Relaxed structures from a DFT study of gaseous Ni(OH)(acac); name: (acetylacetonato)(hydroxo)nickel

They can include metastable forms and fragments. An ion may have rearranged or come apart. Learned potentials proposed many of the starting structures.

The neutral form of Ni(OH)(acac) (5 C, 8 H, 1 Ni and 3 O atoms, triplet), relaxed in ωB97X-D3(BJ):
17
pbc="F F F"
Ni -2.033 0.155 -1.186
O -3.776 -0.055 -1.324
H -4.248 -0.473 -0.597
C 1.955 1.345 -1.551
C 0.735 0.697 -0.947
O -0.337 0.812 -1.646
C 0.827 0.034 0.279
C -0.253 -0.615 0.924
C -0.017 -1.309 2.243
O -1.439 -0.671 0.482
H 1.752 2.417 -1.699
H 2.136 0.908 -2.545
H 2.849 1.222 -0.927
H 1.8 0.008 0.77
H 1.024 -1.23 2.584
H -0.686 -0.873 3
H -0.29 -2.371 2.14

The cation of Ni(OH)(acac) (5 C, 8 H, 1 Ni and 3 O atoms, charge +1, doublet), relaxed in ωB97X-D3(BJ):
17
pbc="F F F"
Ni -2.093 -0.014 -1.293
O -3.759 -0.348 -1.527
H -4.378 -0.794 -0.939
C 1.943 1.418 -1.532
C 0.725 0.741 -0.999
O -0.329 0.737 -1.658
C 0.811 0.094 0.316
C -0.287 -0.63 0.986
C -0.007 -1.236 2.323
O -1.402 -0.735 0.461
H 2.232 2.237 -0.852
H 1.75 1.818 -2.536
H 2.786 0.708 -1.559
H 1.771 0.151 0.839
H 0.823 -1.957 2.237
H 0.317 -0.451 3.026
H -0.903 -1.739 2.707

The anion of Ni(OH)(acac) (5 C, 8 H, 1 Ni and 3 O atoms, charge -1, doublet), relaxed in ωB97X-D3(BJ):
17
pbc="F F F"
Ni -1.808 0.574 -1.522
O -3.177 0.968 -2.735
H -3.689 1.711 -2.397
C -0.699 -1.885 1.872
C -0.56 -0.872 0.741
O -1.598 -0.665 0.065
C 0.7 -0.258 0.543
C 0.959 0.695 -0.472
C 2.365 1.275 -0.574
O 0.132 1.119 -1.315
H -1.023 -2.85 1.452
H -1.488 -1.546 2.563
H 0.237 -2.03 2.434
H 1.519 -0.537 1.209
H 3.051 0.873 0.187
H 2.769 1.059 -1.577
H 2.31 2.37 -0.472
